Relaxed surfaces of Ti2B3Ni (Pmmm)

Miller indices refer to the conventional cell with roughly a = 3.2 Å, b = 3.0 Å, c = 23.5 Å. A slab's termination, or an adsorbate's site, needn't be the most stable one. Unless it was free, the lattice is the bulk crystal's, which may come from another functional.

A (001) slab (12 B, 4 Ni and 8 Ti atoms), relaxed in r2SCAN with the first 15 atoms held:
24
Lattice="3.0148 0 0 0 3.2003 0 0 0 36.9074" pbc="T T F"
B 1.507 1.6 12.142
B 0 1.6 13.019
Ti 1.507 0 13.895
B 0 1.6 14.767
B 1.507 1.6 15.643
Ti 0 0 16.517
B 1.507 1.6 17.391
B 0 1.6 18.268
Ti 1.507 0 19.139
B 0 1.6 20.015
B 1.507 1.6 20.892
Ti 0 0 21.768
B 1.507 1.6 22.643
B 0 1.6 23.533
Ti 1.507 0 24.383
Ni 0 1.6 7.397
Ti 1.507 0 8.667
B 0 1.6 9.509
B 1.507 1.6 10.387
Ti 0 0 11.262
Ni 0 1.6 25.7
Ni 1.507 0 26.965
Ti 0 1.6 28.239
Ni 1.507 0 29.497

A (109) slab (72 B, 24 Ni and 48 Ti atoms), relaxed in r2SCAN:
144
Lattice="3.0148 0 0 0 37.1747 0 0 0 25.5714" pbc="T T F"
B 0 23.866 7.319
B 1.507 28.051 7.331
B 1.507 19.691 7.389
B 0 32.216 7.384
B 0 3.363 7.537
B 1.507 36.381 7.454
Ti 0 21.396 7.64
Ti 1.507 25.552 7.596
Ti 0 29.719 7.631
Ti 1.507 33.884 7.695
Ti 0 0.876 7.768
Ti 1.507 5.024 7.847
B 0 19.091 7.826
B 1.507 23.244 7.803
B 0 27.404 7.801
Ni 0 15.293 7.926
Ti 1.507 17.313 7.869
B 1.507 31.573 7.85
B 0 35.736 7.918
B 1.507 2.721 8.005
Ni 0 7.287 7.956
Ni 1.507 9.27 7.991
Ti 0 11.252 8.006
Ni 1.507 13.341 8.001
B 0 26.274 9.228
B 1.507 22.129 9.251
B 1.507 30.435 9.272
B 0 34.593 9.337
B 1.507 1.574 9.414
B 0 5.727 9.484
Ti 0 23.912 9.632
Ti 1.507 28.067 9.639
Ni 0 17.726 9.714
Ti 1.507 19.791 9.703
Ti 0 32.225 9.696
Ti 0 3.364 9.841
Ti 1.507 36.379 9.766
Ti 1.507 7.494 9.907
Ni 0 9.568 9.917
Ni 1.507 11.589 9.88
Ti 0 13.672 9.95
Ni 1.507 15.692 9.863
B 0 21.556 9.949
B 1.507 25.714 9.918
B 0 29.867 9.955
B 1.507 34.023 10.019
B 0 1.004 10.093
B 1.507 5.152 10.166
B 1.507 24.611 11.297
B 0 28.758 11.32
B 1.507 32.91 11.383
B 1.507 4.039 11.527
B 0 37.064 11.455
B 0 8.195 11.568
Ti 1.507 22.27 11.63
Ti 0 26.396 11.63
Ni 0 20.215 11.683
Ti 1.507 30.543 11.675
Ti 0 34.697 11.744
Ti 1.507 1.673 11.819
Ti 0 16.121 11.841
Ni 1.507 18.149 11.754
Ti 0 5.831 11.877
Ti 1.507 9.956 11.935
Ni 0 12.024 11.914
Ni 1.507 14.08 11.888
B 0 24.038 11.973
B 1.507 28.191 11.982
B 0 32.34 12.042
B 1.507 36.494 12.114
B 0 3.471 12.186
B 1.507 7.622 12.244
B 1.507 27.073 13.327
B 0 31.224 13.385
B 0 2.355 13.529
B 1.507 35.375 13.457
B 1.507 6.504 13.589
B 0 10.657 13.598
Ti 1.507 24.74 13.636
Ti 0 18.574 13.73
Ni 1.507 20.615 13.683
Ni 0 22.671 13.658
Ti 0 28.864 13.694
Ti 0 -0.001 13.828
Ni 1.507 16.546 13.818
Ti 1.507 33.022 13.752
Ti 1.507 4.152 13.896
Ti 0 8.299 13.942
Ti 1.507 12.425 13.941
Ni 0 14.48 13.889
B 0 26.5 14.003
B 1.507 30.656 14.044
B 0 34.806 14.116
B 1.507 1.785 14.189
B 0 5.938 14.252
B 1.507 10.084 14.275
B 1.507 29.543 15.405
B 0 33.691 15.478
B 1.507 0.672 15.552
B 0 4.828 15.617
B 0 13.139 15.622
Ti 0 21.024 15.622
B 1.507 8.982 15.653
Ni 1.507 19.003 15.709
Ni 1.507 23.106 15.692
Ni 0 25.127 15.654
Ti 1.507 27.201 15.664
Ti 0 31.331 15.73
Ti 1.507 35.49 15.806
Ti 0 2.471 15.876
Ti 1.507 6.628 15.932
Ti 0 10.783 15.939
Ti 1.507 14.904 15.868
Ni 0 16.969 15.857
B 0 28.968 16.088
B 0 0.102 16.234
B 1.507 33.121 16.157
B 1.507 4.26 16.299
B 0 8.421 16.343
B 1.507 12.566 16.32
Ni 0 19.402 17.645
Ni 1.507 21.354 17.57
Ti 0 23.444 17.565
Ni 1.507 25.426 17.58
Ni 0 27.409 17.615
B 1.507 31.974 17.567
B 1.507 3.122 17.721
B 0 15.604 17.745
Ti 1.507 17.382 17.702
Ti 1.507 29.671 17.724
B 0 36.134 17.653
B 0 7.291 17.771
B 1.507 11.451 17.768
Ti 0 33.82 17.804
Ti 1.507 0.811 17.876
Ti 0 4.976 17.941
Ti 0 13.299 17.931
Ti 1.507 9.143 17.975
B 0 31.332 18.035
B 1.507 35.488 18.118
B 0 2.479 18.188
B 1.507 6.644 18.24
B 1.507 15.004 18.183
B 0 10.83 18.252

A (112) slab (60 B, 20 Ni and 40 Ti atoms), relaxed in r2SCAN with the first 45 atoms held:
120
Lattice="4.3967 0 0 -0.2623 23.9086 0 0 0 25.4369" pbc="T T F"
B 3.232 1.922 10.698
Ti 1.034 2.779 10.858
Ni 0.902 14.696 10.851
B 3.232 3.64 11.019
Ti 3.101 15.975 11.09
B 0.902 16.811 11.246
B 1.936 23.049 11.295
Ti 0 0 11.455
B 2.198 0.859 11.615
B 3.232 7.098 11.664
Ti 1.034 7.934 11.82
B 0.902 20.268 11.891
Ni 3.232 9.213 12.059
Ti 3.101 21.129 12.052
B 0.902 21.986 12.212
B 2.198 4.301 12.258
Ni 1.034 10.486 12.297
Ti 0 5.162 12.419
Ti 3.232 11.753 12.534
B -0.131 17.484 12.488
B 2.198 6.022 12.58
Ti 2.067 18.344 12.648
Ni 1.034 13.02 12.77
B -0.131 19.205 12.809
B 1.165 1.519 12.855
Ti 3.363 2.376 13.015
Ni 3.232 14.293 13.008
B 1.165 3.237 13.176
Ti 1.034 15.572 13.247
B 3.232 16.408 13.403
B -0.131 22.646 13.452
Ti 2.067 23.506 13.612
B 0.131 0.457 13.773
B 1.165 6.695 13.821
Ti 3.363 7.531 13.978
B 3.232 19.866 14.049
Ni 1.165 8.81 14.216
Ti 1.034 20.727 14.209
B 0.131 3.898 14.415
B 3.232 21.584 14.369
Ni 3.363 10.083 14.454
Ti 2.329 4.759 14.576
B 2.198 17.081 14.645
B 0.131 5.619 14.737
Ti 1.165 11.35 14.691
B 3.083 7.952 7.472
Ti 0.784 8.763 7.57
B 0.738 21.088 7.673
Ti 2.835 21.913 7.795
Ni 2.976 9.945 7.885
B 2.015 5.115 8.023
B 0.716 22.714 7.969
Ti 4.109 5.997 8.114
B 1.96 6.81 8.176
Ni 0.765 11.246 8.206
Ti 2.991 12.541 8.279
B 4.06 18.263 8.259
Ti 1.781 19.159 8.355
B 4.015 19.978 8.379
B 0.961 2.324 8.611
Ti 3.066 3.202 8.716
B 0.913 4.03 8.747
Ni 0.756 13.735 8.651
Ni 2.95 15.064 8.885
Ti 0.755 16.372 8.93
B 2.987 17.202 9.01
B 3.996 23.462 9.034
Ti 2.05 0.409 9.269
B 4.252 1.283 9.361
B 0.903 7.476 9.484
Ti 3.097 8.322 9.711
B 2.974 20.662 9.714
Ni 0.916 9.567 9.926
Ti 0.763 21.512 9.944
B 2.979 22.39 10.042
B 4.262 4.696 10.065
Ni 3.118 10.901 10.119
Ti 2.06 5.571 10.29
B 1.932 17.881 10.3
B 4.263 6.413 10.404
Ti 0.924 12.136 10.441
Ti 4.136 18.752 10.513
Ni 3.11 13.383 10.625
B 1.933 19.603 10.633
Ti 0.005 17.931 14.775
B 3.497 1.126 15.034
Ni 3.364 12.59 14.95
B 2.197 18.802 14.992
Ti 1.301 1.975 15.154
Ni 1.165 13.926 15.152
B 3.496 2.846 15.37
Ti 3.372 15.174 15.355
B 1.167 16.018 15.575
B 2.19 22.242 15.623
Ti 0.008 23.119 15.721
B 2.456 0.065 15.952
B 3.476 6.293 16.047
Ti 1.311 7.125 16.132
Ni 3.511 8.426 16.2
B 1.172 19.435 16.302
Ni 1.309 9.747 16.447
Ti 3.379 20.314 16.396
B 1.171 21.165 16.632
B 2.45 3.53 16.702
Ti 0.292 4.345 16.71
B 2.398 5.243 16.818
Ti 3.47 10.951 16.806
Ni 1.296 12.246 16.894
B 0.114 16.686 16.89
Ti 2.354 17.506 16.938
B 0.075 18.379 17.047
Ni 3.486 13.555 17.184
B 1.412 0.741 17.281
Ti 3.653 1.559 17.32
B 1.348 2.448 17.411
Ti 1.285 14.743 17.496
B 3.388 15.546 17.594
B 0.056 21.914 17.696
Ti 2.334 22.714 17.868
B 0.031 23.54 17.993

A (111) slab (60 B, 20 Ni and 40 Ti atoms), relaxed in r2SCAN:
120
Lattice="4.3967 0 0 2.0672 23.6046 0 0 0 25.2991" pbc="T T F"
B 0.992 2.093 7.436
Ti 3.095 2.918 7.482
B 0.975 3.735 7.583
B 2.009 17.721 7.804
Ti 4.13 18.558 7.844
B 2.009 19.372 7.938
B 0.967 7.378 7.953
Ti 3.101 8.174 7.987
B 4.269 1.055 8.241
Ni 0.903 9.393 8.198
Ti 2.031 0.236 8.286
Ti 5.322 12.009 8.348
B 6.385 22.956 8.26
Ni 3.095 10.717 8.404
B 4.256 4.581 8.564
Ni 3.083 13.237 8.624
Ti 3.084 15.876 8.644
B 5.305 16.712 8.644
Ti 2.049 5.446 8.734
Ni 5.275 14.574 8.713
B 4.257 6.333 8.761
B 5.287 20.224 8.92
Ti 3.075 21.099 9.066
B 5.284 21.978 9.079
B 3.232 1.846 9.515
Ti 1.021 2.709 9.664
B 3.235 3.591 9.673
B 4.266 17.51 9.877
B 3.235 7.075 10.014
Ti 2.059 18.378 10.024
B 4.27 19.262 10.029
Ti 1.033 7.929 10.16
Ni 3.232 9.193 10.268
Ni 1.045 10.539 10.333
B 4.263 22.738 10.335
Ti 4.387 0.017 10.477
B 2.192 0.872 10.527
Ti 3.251 11.802 10.54
Ni 5.439 13.061 10.597
Ni 3.232 14.419 10.724
B 2.191 4.355 10.846
Ti 5.43 15.692 10.83
Ti 4.393 5.22 10.926
B 3.225 16.537 10.89
B 2.192 6.085 11.015
B 3.222 20.034 11.193
Ti 5.419 20.9 11.269
B 3.222 21.771 11.352
B 1.167 1.638 11.731
Ti 3.354 2.507 11.829
B 1.167 3.377 11.892
B 2.201 17.32 12.082
B 1.17 6.86 12.221
Ti 4.391 18.186 12.176
B 2.2 19.058 12.242
Ti 3.363 7.703 12.295
Ni 1.164 9.01 12.417
Ni 3.367 10.299 12.537
Ti 1.165 11.598 12.65
B 2.2 22.531 12.567
Ti 4.397 23.401 12.65
B 0.13 0.665 12.733
Ni 3.359 12.897 12.762
Ni 5.563 14.187 12.882
Ti 3.363 15.494 13.004
B 4.526 4.138 13.057
Ti 2.335 5.01 13.123
B 5.556 16.336 13.078
B 4.525 5.877 13.217
B 5.559 19.819 13.407
Ti 3.372 20.69 13.47
B 5.559 21.558 13.568
B 3.504 1.426 13.947
Ti 1.307 2.296 14.03
B 3.504 3.162 14.106
B 4.534 17.112 14.284
B 3.501 6.66 14.409
Ti 2.334 17.977 14.373
Ti 1.296 7.505 14.47
B 4.536 18.842 14.453
Ni 3.494 8.777 14.575
Ni 1.287 10.135 14.702
Ti 3.475 11.395 14.759
B 4.534 22.324 14.772
Ti 2.339 23.179 14.822
B 2.463 0.458 14.964
Ni 1.285 12.657 14.966
Ni 3.494 14.004 15.031
Ti 5.693 15.267 15.139
B 2.456 3.934 15.27
Ti 4.667 4.819 15.275
B 3.491 16.122 15.285
B 2.46 5.687 15.422
B 3.491 19.605 15.627
Ti 5.705 20.487 15.635
B 3.495 21.35 15.784
B 1.442 1.219 16.22
Ti 3.651 2.098 16.233
B 1.44 2.973 16.379
B 2.469 16.864 16.538
Ni 1.451 8.623 16.587
Ti 4.677 17.751 16.565
B 1.421 6.484 16.655
Ti 3.642 7.321 16.655
Ni 3.644 9.96 16.675
B 2.47 18.616 16.735
Ni 3.631 12.48 16.895
B 0.342 0.24 17.04
Ti 1.404 11.187 16.951
Ti 4.696 22.961 17.013
Ni 1.427 13.803 17.101
B 2.457 22.141 17.058
Ti 3.626 15.022 17.313
B 5.759 15.819 17.346
B 4.717 3.824 17.361
Ti 2.596 4.638 17.455
B 4.718 5.476 17.495
B 5.751 19.462 17.716
Ti 3.631 20.279 17.817
B 5.734 21.103 17.863
